Relaxed structures from a DFT study of interstitial H in amorphous Ga-Zn oxide (Ga:Zn = 2:1)

They can include metastable forms and reference structures, such as a clean host or a free molecule. Learned potentials proposed many of the starting structures, and made any amorphous part.

A periodic cell (Ga48HO96Zn24, charge +1), relaxed in HSE06:
169
Lattice="12.6909 0 0 0 12.6909 0 0 0 12.6909" pbc="T T T"
Ga 10.452 1.994 0.08
Ga 10.434 11.512 0.145
O 11.632 0.446 0.204
O 3.859 2.241 0.219
O 3.155 6.103 0.247
O 5.426 9.256 0.342
O 8.24 9.848 0.312
Zn 1.513 10.793 0.408
Ga 7.698 0.659 0.494
Ga 5.518 2.98 0.469
Ga 7.46 5.478 0.615
O 7.317 7.288 0.596
Ga 8.937 8.178 0.66
Ga 2.206 2.725 0.841
O 1.171 4.258 0.882
O 3.48 11.887 0.928
O 8.909 1.872 1.07
O 2.64 9.164 1.051
Ga 4.201 10.221 1.255
O 11.562 5.847 1.531
O 12.255 8.946 1.484
O 11.295 2.748 1.56
H 0.083 9.75 1.702
O 1.528 1.255 1.79
O 10.074 10.777 1.814
Ga 12.31 4.187 1.872
Ga 0.218 7.176 1.898
Zn 5.961 8.054 1.907
O 7.153 12.221 1.862
Ga 3.207 5.679 2.017
Ga 8.164 10.635 2.106
O 0.562 11.372 2.161
O 6.057 3.055 2.285
Ga 2.885 0.146 2.437
Ga 12.556 0.46 2.382
O 3.288 3.873 2.44
O 8.003 5.334 2.354
O 9.599 8.033 2.364
O 1.813 6.723 2.67
O 4.586 6.833 2.747
Zn 9.759 2.037 2.81
Ga 10.973 9.108 2.88
O 7.104 9.282 2.892
O 10.784 0.423 3.015
O 4.365 1.062 2.963
Zn 3.013 8.364 3.009
O 4.371 9.835 3.035
Zn 6.005 0.056 3.285
Ga 7.282 3.978 3.301
Ga 4.505 2.86 3.365
O 12.664 4.16 3.63
Zn 8.934 6.606 3.594
O 11.992 7.571 3.688
O 2.515 11.882 3.946
O 8.513 2.813 4.023
Ga 0.952 10.79 4.02
O 8.624 10.977 4.011
O 11.569 10.341 4.146
Ga 10.288 11.743 4.121
O 0.396 0.999 4.17
O 1.606 9.071 4.177
O 9.987 5.304 4.538
Zn 5.169 6.181 4.469
Zn 11.787 5.707 4.555
Ga 7.727 9.441 4.613
Ga 12.639 2.676 4.66
O 6.626 4.909 4.741
Zn 4.061 10.896 4.675
O 5.072 2.866 5.068
Ga 0.552 7.906 5.096
O 8.488 7.853 5.071
O 5.569 12.262 5.08
Ga 9.445 3.785 5.319
O 10.917 2.628 5.433
O 3.541 5.411 5.499
Zn 1.605 0.355 5.647
O 0.656 6.155 5.62
O 1.161 3.155 5.921
O 0.835 11.193 5.878
O 10.455 12.27 5.904
Ga 1.891 4.856 5.963
Zn 4.814 1.268 6.079
O 5.358 7.231 6.115
O 6.668 9.842 6.082
Ga 6.45 3.733 6.239
O 3.706 9.822 6.223
Zn 11.76 10.361 6.365
Ga 10.902 1.214 6.602
Ga 6.397 11.609 6.618
O 3.151 0.673 6.653
O 12.678 8.643 6.701
Ga 5.179 8.917 6.733
O 9.76 9.721 6.713
O 8.385 4.064 6.765
Ga 9.163 7.996 6.779
O 7.997 12.356 7.026
O 6.481 2.04 7.065
Ga 4.364 5.985 7.058
O 12.658 1.117 7.199
O 10.509 6.795 7.2
Zn 2.02 10.189 7.151
Ga 9.509 11.374 7.481
O 5.571 4.702 7.597
Ga 0.901 2.883 7.833
O 2.011 4.496 7.792
Zn 9.082 5.451 7.899
Ga 7.884 1.324 7.96
O 9.743 1.492 8.006
O 5.279 11.669 8.019
Ga 11.924 7.654 8.082
O 8.105 7.26 8.178
O 11.459 11.292 8.157
O 3.348 6.797 8.337
Zn 3.121 0.532 8.546
O 11.991 3.457 8.576
O 5.347 8.667 8.588
Ga 0.07 12.552 8.556
O 2.004 9.166 8.8
O 1.681 11.743 8.753
O 1.909 1.962 9.036
Ga 1.937 5.842 9.012
O 0.235 6.472 9.041
Ga 6.661 7.565 9.292
O 9.081 11.057 9.284
Ga 5.913 4.394 9.405
Ga 3.619 8.474 9.369
Zn 10.942 2.106 9.469
O 7.368 0.804 9.648
Zn 11.744 5.018 9.617
O 11.115 8.449 9.604
O 7.534 3.624 9.73
O 9.769 5.48 9.756
Zn 10.829 10.4 9.797
Ga 5.077 11.408 9.782
O 12.041 0.604 10.079
O 5.852 6.107 10.08
Zn 9.438 7.538 10.142
O 4.289 0.367 10.249
O 4.714 3.285 10.223
Ga 1.961 10.532 10.178
Zn 5.825 1.696 10.42
Zn 2.749 3.046 10.36
O 3.807 10.242 10.358
Ga 8.083 12.014 10.417
O 2.106 4.923 10.614
O 7.623 8.357 10.644
Ga 8.929 4.103 10.737
O 3.509 7.573 10.949
O 6.54 11.078 10.905
O 10.085 2.682 11.12
O 1.228 9.429 11.526
Ga 0.394 0.707 11.56
O 11.986 4.989 11.569
Zn 4.581 5.997 11.606
Zn 12.074 8.64 11.609
O 1.646 12.037 11.582
O 11.245 10.447 11.657
O 1.523 2.118 11.84
Ga 6.814 9.497 11.862
Zn 3.368 0.462 11.974
Ga 1.089 5.355 12.063
O 10.231 7.554 12.149
O 8.906 12.402 12.07
O 6.419 1.602 12.333
Ga 2.378 7.998 12.306
O 9.021 4.956 12.405
Ga 10.701 5.807 12.552
O 0.703 7.114 12.627
O 5.927 4.712 12.672

A periodic cell (Ga48HO96Zn24, charge -1), relaxed in r2SCAN:
169
Lattice="12.6909 0 0 0 12.6909 0 0 0 12.6909" pbc="T T T"
O 11.53 0.221 0.007
Ga 10.573 1.857 0.055
Ga 10.34 11.423 0.068
O 3.851 2.397 0.158
O 3.3 6.223 0.315
O 5.399 9.257 0.331
O 8.247 9.873 0.317
Ga 7.752 0.736 0.522
Ga 5.513 3.044 0.491
Ga 7.456 5.525 0.648
O 7.301 7.34 0.623
Zn 1.006 10.441 0.584
Ga 8.941 8.193 0.68
Ga 2.187 2.743 0.858
O 1.133 4.246 0.91
O 3.664 12.015 0.928
O 2.597 9.179 0.993
O 9.045 1.899 1.07
O 11.964 2.301 1.243
Ga 4.121 10.267 1.153
O 12.343 8.909 1.326
O 11.553 5.772 1.518
O 10.089 10.807 1.806
O 1.677 1.342 1.929
Ga 12.127 4.015 1.93
Ga 0.197 7.162 1.859
O 7.21 12.284 1.887
Zn 5.91 8.152 1.965
Ga 3.224 5.725 2.061
Ga 8.18 10.672 2.133
O 0.529 11.573 2.208
O 6.081 3.132 2.298
Ga 2.964 0.152 2.448
Ga 12.571 0.685 2.371
O 8.022 5.406 2.389
O 9.658 8.111 2.357
O 3.321 3.938 2.493
H 10.466 3.721 2.585
O 1.814 6.769 2.676
Ga 11.115 9.237 2.681
O 4.6 6.895 2.8
Zn 9.78 2.228 2.857
O 7.115 9.335 2.93
O 10.75 0.554 3.03
O 4.438 1.102 3.002
Zn 2.957 8.422 2.956
O 4.351 9.854 2.954
Zn 6.049 0.074 3.311
Ga 7.296 4.048 3.341
Ga 4.528 2.905 3.389
O 0.092 4.183 3.625
Zn 9.019 6.69 3.58
O 12.001 7.586 3.638
Ga 0.912 10.876 3.975
O 8.637 11.05 4.026
O 2.548 11.908 3.966
O 8.406 2.81 4.139
O 11.571 10.391 4.116
Ga 10.313 11.828 4.089
O 0.361 1.049 4.227
O 1.598 9.151 4.165
Zn 11.81 5.708 4.475
Zn 5.187 6.242 4.491
O 9.986 5.384 4.611
Zn 4.068 10.867 4.633
Ga 12.651 2.739 4.709
Ga 7.783 9.501 4.653
O 6.613 4.959 4.782
Ga 0.551 7.931 5.033
O 5.062 2.893 5.111
O 8.465 7.864 5.074
O 5.562 12.264 5.096
Ga 9.436 3.831 5.328
O 10.929 2.709 5.496
O 3.548 5.447 5.504
Zn 1.618 0.386 5.625
O 0.648 6.182 5.614
O 0.829 11.228 5.881
O 10.45 12.311 5.908
O 1.199 3.179 5.959
Ga 1.893 4.901 5.987
Zn 4.799 1.274 6.083
O 6.682 9.873 6.117
Ga 6.453 3.733 6.246
O 5.395 7.243 6.163
O 3.712 9.829 6.209
Zn 11.743 10.358 6.304
Ga 10.907 1.253 6.617
O 3.146 0.661 6.671
O 12.658 8.647 6.656
Ga 5.187 8.938 6.746
O 9.72 9.742 6.657
Ga 6.37 11.639 6.659
O 8.372 4.061 6.793
Ga 9.178 7.99 6.772
O 6.457 2.044 7.098
Ga 4.372 5.985 7.072
Zn 2.005 10.205 7.129
O 7.978 12.385 7.055
O 12.672 1.13 7.206
O 10.504 6.755 7.168
Ga 9.507 11.395 7.465
O 5.579 4.705 7.612
O 2.042 4.52 7.82
Ga 0.945 2.894 7.863
Zn 9.066 5.447 7.903
Ga 7.879 1.364 8
O 9.745 1.502 8.038
Ga 11.934 7.627 8.033
O 11.46 11.251 8.128
O 5.227 11.679 8.055
O 8.099 7.261 8.168
O 3.34 6.806 8.327
Ga 0.075 12.513 8.513
Zn 3.127 0.505 8.566
O 12.014 3.457 8.582
O 5.342 8.698 8.611
O 1.983 9.174 8.764
O 1.689 11.738 8.816
O 0.245 6.462 9.036
O 1.967 1.977 9.052
Ga 1.963 5.837 9.082
Ga 6.658 7.572 9.284
O 9.082 11.06 9.273
Ga 5.938 4.374 9.413
Ga 3.59 8.478 9.354
Zn 10.98 2.105 9.488
O 11.028 8.399 9.48
Zn 11.708 5.04 9.573
O 7.321 0.795 9.666
O 7.562 3.584 9.702
Zn 10.829 10.312 9.744
O 9.741 5.453 9.755
Ga 5.016 11.381 9.824
O 12.072 0.588 10.032
O 5.878 6.1 10.081
Zn 9.426 7.515 10.133
O 4.739 3.267 10.223
O 4.237 0.342 10.316
Ga 1.887 10.471 10.251
Zn 2.798 2.986 10.441
O 3.759 10.197 10.404
Ga 8.046 11.992 10.402
Zn 5.787 1.657 10.485
O 7.625 8.352 10.647
O 2.068 4.844 10.66
Ga 8.935 4.05 10.756
O 3.451 7.487 10.878
O 6.511 11.042 10.894
O 10.091 2.626 11.134
O 11.884 4.911 11.531
O 1.146 9.24 11.468
Ga 0.364 0.523 11.566
Zn 4.642 6.038 11.636
O 11.121 10.294 11.618
O 1.526 11.792 11.723
Zn 12.022 8.558 11.842
O 1.609 1.866 11.868
Ga 6.809 9.478 11.879
Zn 3.221 0.42 12.01
Ga 0.958 5.228 12.057
O 10.195 7.508 12.14
O 8.838 12.392 12.057
Ga 2.375 7.906 12.301
O 6.465 1.682 12.37
O 8.98 4.928 12.416
Ga 10.659 5.76 12.579
O 0.721 6.979 12.617
O 5.952 4.759 12.657

A periodic cell (Ga48HO96Zn24, charge -1), relaxed in HSE06:
169
Lattice="12.6909 0 0 0 12.6909 0 0 0 12.6909" pbc="T T T"
Ga 10.581 1.853 0.054
Ga 10.334 11.425 0.055
O 3.849 2.416 0.16
O 3.306 6.23 0.321
O 5.409 9.273 0.334
O 8.243 9.87 0.319
Ga 7.753 0.734 0.518
Ga 5.511 3.05 0.5
O 7.307 7.335 0.632
Zn 1.033 10.454 0.589
Ga 7.463 5.525 0.656
Ga 8.937 8.196 0.686
Ga 2.177 2.722 0.837
O 1.131 4.224 0.894
O 3.654 12.012 0.934
O 2.607 9.185 0.992
O 9.055 1.881 1.062
O 11.968 2.281 1.249
Ga 4.128 10.27 1.157
O 12.35 8.911 1.329
O 11.574 5.763 1.514
O 10.088 10.805 1.789
O 1.685 1.342 1.934
Ga 12.137 4 1.923
Ga 0.204 7.163 1.862
O 7.222 12.291 1.891
Zn 5.915 8.16 1.966
Ga 3.236 5.736 2.064
Ga 8.185 10.678 2.13
O 0.536 11.578 2.219
O 6.078 3.135 2.303
Ga 12.584 0.686 2.393
O 8.016 5.403 2.394
O 9.665 8.115 2.355
Ga 2.97 0.157 2.453
O 3.336 3.962 2.511
H 10.466 3.725 2.554
O 1.82 6.772 2.67
Ga 11.116 9.242 2.673
Zn 9.781 2.216 2.849
O 4.601 6.905 2.812
O 7.125 9.345 2.926
O 10.765 0.548 3.043
O 4.439 1.109 3.002
Zn 2.961 8.426 2.958
O 4.356 9.861 2.951
Zn 6.058 0.098 3.312
Ga 7.292 4.048 3.345
Ga 4.527 2.911 3.392
O 0.083 4.164 3.621
Zn 9.024 6.688 3.585
O 12.008 7.587 3.626
Ga 0.92 10.873 3.978
O 8.651 11.043 4.019
O 2.553 11.908 3.965
O 8.415 2.819 4.126
O 11.574 10.39 4.107
Ga 10.32 11.824 4.095
O 0.376 1.059 4.233
O 1.597 9.149 4.168
Zn 11.818 5.704 4.451
Zn 5.167 6.232 4.507
O 9.994 5.374 4.601
Ga 7.79 9.501 4.645
Zn 4.077 10.87 4.631
Ga 12.645 2.738 4.72
O 6.6 4.949 4.78
Ga 0.544 7.931 5.026
O 5.067 2.887 5.108
O 8.461 7.868 5.073
O 5.573 12.266 5.095
Ga 9.435 3.831 5.323
O 10.922 2.699 5.493
O 3.542 5.434 5.533
Zn 1.627 0.378 5.628
O 0.653 6.184 5.593
O 0.833 11.221 5.88
O 10.448 12.308 5.908
O 1.179 3.19 5.972
Ga 1.883 4.903 5.995
Zn 4.803 1.273 6.085
O 6.677 9.867 6.099
Ga 6.451 3.733 6.25
O 5.37 7.239 6.174
O 3.726 9.831 6.207
Zn 11.745 10.353 6.306
Ga 10.901 1.249 6.617
O 12.639 8.633 6.643
Ga 6.376 11.627 6.648
O 3.149 0.668 6.681
Ga 5.192 8.935 6.748
O 9.709 9.739 6.656
O 8.369 4.066 6.78
Ga 9.162 7.991 6.773
O 7.979 12.374 7.047
O 6.468 2.043 7.091
Ga 4.368 5.98 7.093
Zn 2.028 10.21 7.129
O 12.659 1.128 7.211
O 10.48 6.75 7.156
Ga 9.507 11.388 7.46
O 5.58 4.701 7.619
O 2.015 4.528 7.824
Ga 0.925 2.901 7.869
Zn 9.051 5.453 7.903
Ga 7.875 1.345 7.99
O 9.737 1.498 8.03
Ga 11.905 7.618 8.015
O 11.454 11.247 8.123
O 5.252 11.66 8.051
O 8.079 7.262 8.156
O 3.336 6.793 8.351
Ga 0.064 12.504 8.506
Zn 3.099 0.517 8.576
O 12.001 3.455 8.591
O 5.338 8.686 8.608
O 2 9.177 8.762
O 1.676 11.735 8.823
O 0.226 6.465 9.018
O 1.961 2 9.052
Ga 1.939 5.843 9.078
Ga 6.657 7.573 9.287
O 9.081 11.077 9.267
Ga 5.944 4.378 9.418
O 10.989 8.395 9.439
Ga 3.595 8.473 9.362
Zn 10.969 2.094 9.488
Zn 11.701 5.042 9.578
O 7.32 0.797 9.66
O 7.56 3.597 9.73
Zn 10.81 10.293 9.735
O 9.732 5.454 9.758
Ga 5.018 11.383 9.814
O 12.082 0.589 10.022
O 5.879 6.102 10.078
Zn 9.425 7.505 10.148
O 4.744 3.27 10.215
Ga 1.893 10.462 10.249
O 4.241 0.338 10.311
Zn 2.803 3.011 10.428
O 3.762 10.205 10.392
Ga 8.04 11.995 10.394
Zn 5.789 1.66 10.496
O 2.052 4.862 10.66
O 7.617 8.347 10.653
Ga 8.941 4.056 10.767
O 3.476 7.511 10.899
O 6.513 11.037 10.88
O 10.103 2.639 11.142
O 11.884 4.931 11.535
O 1.155 9.235 11.467
Ga 0.362 0.509 11.556
Zn 4.654 6.05 11.645
O 11.109 10.291 11.61
O 1.52 11.781 11.718
O 1.618 1.837 11.866
Zn 12.029 8.582 11.896
Ga 6.812 9.486 11.877
Zn 3.217 0.408 12.004
Ga 0.953 5.235 12.064
O 8.825 12.384 12.051
O 10.197 7.51 12.155
Ga 2.381 7.907 12.307
O 6.462 1.685 12.385
O 8.986 4.937 12.423
Ga 10.662 5.766 12.591
O 0.732 6.982 12.628
O 11.519 0.219 12.667
O 5.962 4.759 12.669

A periodic cell (Ga48HO96Zn24, charge -1), relaxed in r2SCAN:
169
Lattice="12.6909 0 0 0 12.6909 0 0 0 12.6909" pbc="T T T"
Ga 10.565 2.593 0.151
O 3.284 5.551 0.211
Ga 10.485 11.714 0.215
O 3.941 2.272 0.254
O 5.337 9.213 0.283
O 8.174 9.876 0.3
O 11.688 0.539 0.382
Ga 5.564 3.034 0.469
Ga 7.857 0.846 0.551
Ga 7.483 5.53 0.63
O 7.301 7.335 0.615
Zn 0.947 10.559 0.587
O 1.069 4.067 0.748
Ga 8.916 8.234 0.692
Ga 2.3 2.705 0.93
O 2.525 9.255 0.925
O 3.667 12.001 0.945
O 9.065 2.074 1.15
Ga 4.104 10.253 1.132
O 12.341 8.873 1.265
O 11.573 5.787 1.485
O 10.088 10.689 1.729
Ga 12.199 3.999 1.787
Ga 0.233 7.145 1.831
O 1.592 1.295 1.894
Zn 5.889 8.126 1.913
O 7.293 12.357 1.908
Ga 3.291 5.616 2.049
Ga 8.194 10.69 2.103
O 6.058 3.13 2.296
O 8.099 5.349 2.341
O 0.484 11.501 2.257
Ga 2.907 0.134 2.449
Ga 12.446 0.578 2.444
O 9.654 8.082 2.353
O 3.229 3.82 2.526
O 1.913 6.754 2.549
O 11.68 2.395 2.603
Ga 11.126 9.209 2.649
O 4.7 6.716 2.667
Zn 2.878 8.423 2.912
O 7.068 9.343 2.861
O 4.322 9.734 2.918
O 10.617 0.202 3.046
O 4.406 1.046 3.031
Zn 9.746 1.882 2.979
Zn 6.052 0.06 3.291
Ga 7.327 4.017 3.295
Ga 4.522 2.845 3.383
O 0.203 4.363 3.522
Zn 9.028 6.666 3.567
O 12.046 7.579 3.58
O 2.557 11.84 3.941
Ga 0.901 10.858 4.019
O 8.587 10.959 4.041
O 8.469 2.803 4.075
O 1.586 9.125 4.182
O 11.569 10.266 4.163
O 0.322 0.914 4.297
Ga 10.273 11.627 4.253
Ga 12.58 2.72 4.391
Zn 11.831 5.718 4.408
Zn 5.175 6.187 4.448
O 10.016 5.319 4.511
Ga 7.68 9.435 4.594
Zn 4.07 10.821 4.596
O 6.624 4.923 4.732
O 5.064 2.861 5.097
O 8.448 7.85 5.053
Ga 0.491 7.962 5.062
O 5.58 12.203 5.078
Ga 9.459 3.81 5.314
O 10.924 2.671 5.426
O 3.478 5.42 5.391
O 0.607 6.222 5.634
Zn 1.593 0.413 5.656
O 1.067 3.147 5.8
Ga 1.797 4.844 5.79
O 0.846 11.217 5.909
O 10.464 12.253 5.994
Zn 4.821 1.227 6.056
O 5.301 7.197 6.122
O 6.655 9.8 6.117
Ga 6.44 3.719 6.215
O 3.704 9.812 6.186
Zn 11.785 10.429 6.44
O 3.165 0.625 6.646
Ga 10.935 1.25 6.578
O 8.357 4.079 6.74
O 12.635 8.684 6.688
Ga 5.143 8.886 6.742
Ga 6.361 11.574 6.659
Ga 9.126 8.042 6.761
O 9.744 9.759 6.752
Ga 4.241 5.938 7.001
O 6.469 2.025 7.068
Zn 2.03 10.213 7.129
O 7.956 12.333 7.084
O 12.658 1.122 7.24
O 10.452 6.812 7.17
O 5.473 4.669 7.537
Ga 9.507 11.405 7.562
Ga 0.882 2.886 7.731
O 1.983 4.505 7.652
Zn 8.988 5.493 7.845
Ga 7.872 1.333 7.99
O 9.741 1.478 7.994
O 8.013 7.276 8.107
Ga 11.853 7.712 8.051
O 5.216 11.631 8.056
O 11.481 11.322 8.239
O 3.301 6.768 8.343
Zn 3.133 0.527 8.542
O 11.981 3.447 8.554
O 5.283 8.673 8.613
Ga 0.072 12.619 8.646
O 2.013 9.203 8.773
O 1.679 11.788 8.832
O 1.91 1.979 8.949
Ga 1.854 5.788 8.932
O 0.184 6.505 8.972
Ga 5.836 4.361 9.332
Ga 6.61 7.552 9.265
Zn 11.641 5.087 9.4
Ga 3.56 8.429 9.393
O 9.086 11.091 9.367
Zn 10.907 2.114 9.489
O 10.988 8.494 9.53
O 7.504 3.674 9.554
O 7.334 0.813 9.68
O 9.713 5.545 9.69
Ga 5.006 11.368 9.831
Zn 10.855 10.423 9.863
O 5.795 6.085 10.027
Zn 9.388 7.571 10.121
O 12.046 0.665 10.175
O 4.697 3.246 10.221
Ga 1.878 10.55 10.227
O 4.233 0.339 10.296
Zn 2.738 2.946 10.358
Zn 5.783 1.654 10.485
O 2.035 4.808 10.492
O 3.734 10.197 10.457
Ga 8.061 12.042 10.495
Ga 8.843 4.148 10.637
O 7.574 8.333 10.627
O 6.505 11.069 10.912
O 9.924 2.712 11.028
O 3.439 7.492 11.002
O 0.989 9.317 11.346
O 11.962 5.048 11.419
Zn 4.642 5.948 11.599
Ga 0.356 0.628 11.712
H 11.932 4.108 11.688
O 11.251 10.596 11.714
O 1.498 11.838 11.759
O 1.713 1.888 11.853
Zn 11.868 8.734 11.902
Ga 6.767 9.476 11.86
Zn 3.248 0.419 12.018
O 10.203 7.565 12.139
Ga 2.208 8.176 12.143
O 8.907 12.46 12.124
Ga 1.538 5.316 12.157
O 6.553 1.716 12.337
O 8.979 5.018 12.315
O 6.014 4.736 12.614
Ga 10.664 5.803 12.576
O 0.865 6.96 12.619

A periodic cell (Ga48HO96Zn24, charge -1), relaxed in HSE06:
169
Lattice="12.6909 0 0 0 12.6909 0 0 0 12.6909" pbc="T T T"
O 3.941 2.29 0.246
Ga 10.443 2.761 0.155
O 3.297 5.544 0.219
Ga 10.499 11.705 0.213
O 5.351 9.223 0.283
O 8.177 9.869 0.305
O 11.759 0.44 0.423
Ga 7.851 0.834 0.544
Ga 5.566 3.035 0.472
Ga 7.488 5.529 0.636
O 7.312 7.33 0.623
Zn 0.986 10.577 0.608
O 1.06 4.046 0.726
Ga 8.92 8.235 0.702
Ga 2.298 2.691 0.924
O 2.538 9.254 0.918
O 3.664 11.992 0.954
O 9.024 2.089 1.15
Ga 4.113 10.249 1.133
O 12.35 8.875 1.274
O 11.598 5.791 1.486
O 10.089 10.685 1.727
Ga 12.217 4.006 1.8
Ga 0.243 7.152 1.835
O 1.61 1.288 1.896
Zn 5.896 8.133 1.914
O 7.304 12.357 1.91
Ga 3.301 5.617 2.055
Ga 8.202 10.692 2.103
O 6.05 3.142 2.295
O 8.097 5.342 2.342
O 0.518 11.491 2.283
Ga 12.451 0.566 2.422
O 9.666 8.081 2.354
Ga 2.914 0.131 2.458
O 3.232 3.825 2.527
O 1.921 6.755 2.54
O 11.693 2.395 2.578
O 4.701 6.718 2.676
Ga 11.131 9.212 2.651
Zn 2.881 8.423 2.919
O 7.08 9.348 2.859
O 4.329 9.731 2.912
O 4.416 1.048 3.02
Zn 9.764 1.881 2.958
O 10.631 0.203 3.052
Zn 6.064 0.076 3.295
Ga 7.326 4.011 3.294
Ga 4.519 2.844 3.379
O 0.2 4.351 3.532
Zn 9.034 6.662 3.573
O 12.058 7.583 3.578
Ga 0.921 10.856 4.03
O 8.6 10.956 4.037
O 2.576 11.843 3.953
O 8.48 2.804 4.057
O 1.593 9.121 4.194
O 11.572 10.266 4.16
O 0.341 0.918 4.281
Ga 10.282 11.628 4.251
Ga 12.576 2.706 4.388
Zn 11.837 5.721 4.404
O 10.024 5.31 4.506
Zn 5.163 6.171 4.46
Ga 7.691 9.439 4.588
Zn 4.087 10.818 4.595
O 6.615 4.91 4.726
O 5.07 2.853 5.087
O 8.447 7.855 5.051
Ga 0.488 7.966 5.064
O 5.593 12.204 5.079
Ga 9.459 3.802 5.303
O 10.916 2.654 5.417
O 3.464 5.405 5.41
O 0.611 6.228 5.626
Zn 1.598 0.41 5.655
O 1.04 3.153 5.812
Ga 1.782 4.84 5.805
O 0.854 11.213 5.91
O 10.462 12.253 5.992
Zn 4.822 1.226 6.057
O 5.273 7.195 6.122
O 6.652 9.796 6.101
Ga 6.437 3.716 6.213
O 3.721 9.813 6.186
Zn 11.789 10.435 6.443
Ga 10.927 1.247 6.584
O 3.164 0.639 6.659
O 8.355 4.084 6.72
O 12.616 8.679 6.68
Ga 5.15 8.882 6.743
Ga 6.37 11.564 6.653
Ga 9.115 8.05 6.76
O 9.732 9.762 6.753
Ga 4.229 5.936 7.008
O 6.477 2.026 7.063
Zn 2.054 10.22 7.127
O 7.958 12.331 7.077
O 10.433 6.815 7.157
O 12.642 1.121 7.257
O 5.463 4.667 7.53
Ga 9.505 11.405 7.556
Ga 0.858 2.888 7.739
O 1.954 4.505 7.661
Zn 8.968 5.507 7.826
Ga 7.868 1.321 7.986
O 9.733 1.477 7.995
Ga 11.833 7.705 8.035
O 7.989 7.281 8.087
O 5.243 11.608 8.057
O 11.472 11.328 8.238
O 3.291 6.754 8.354
Zn 3.104 0.537 8.553
O 11.962 3.442 8.568
O 5.277 8.654 8.608
Ga 0.058 12.618 8.659
O 2.03 9.21 8.769
O 1.663 11.789 8.845
Ga 1.837 5.787 8.937
O 0.169 6.501 8.95
O 1.894 1.992 8.953
Ga 5.82 4.363 9.324
Ga 6.609 7.55 9.264
Zn 11.628 5.09 9.398
Ga 3.562 8.421 9.395
O 9.078 11.108 9.357
Zn 10.896 2.102 9.504
O 7.488 3.698 9.549
O 10.965 8.488 9.498
O 7.338 0.819 9.68
O 9.697 5.562 9.677
Zn 10.832 10.405 9.846
Ga 5.013 11.364 9.826
O 5.789 6.084 10.019
Zn 9.388 7.573 10.133
O 12.049 0.664 10.193
O 4.69 3.241 10.203
Ga 1.888 10.543 10.226
O 4.236 0.328 10.293
Zn 2.726 2.954 10.36
O 3.743 10.193 10.446
Zn 5.777 1.651 10.489
O 2.023 4.817 10.501
Ga 8.064 12.05 10.495
Ga 8.825 4.183 10.615
O 7.566 8.326 10.629
O 6.514 11.068 10.906
O 9.897 2.749 11.02
O 3.442 7.499 11.01
O 0.99 9.31 11.334
O 11.95 5.067 11.412
Zn 4.651 5.956 11.603
Ga 0.36 0.604 11.729
H 11.957 4.136 11.686
O 11.214 10.577 11.697
O 1.511 11.819 11.755
O 1.718 1.862 11.858
Zn 11.873 8.754 11.934
Ga 6.778 9.483 11.859
Zn 3.251 0.408 12.02
Ga 2.204 8.182 12.139
O 8.913 12.459 12.126
Ga 1.562 5.322 12.174
O 10.206 7.561 12.153
O 6.542 1.706 12.345
O 8.986 5.015 12.318
O 6.028 4.732 12.615
Ga 10.675 5.807 12.588
O 0.882 6.958 12.628
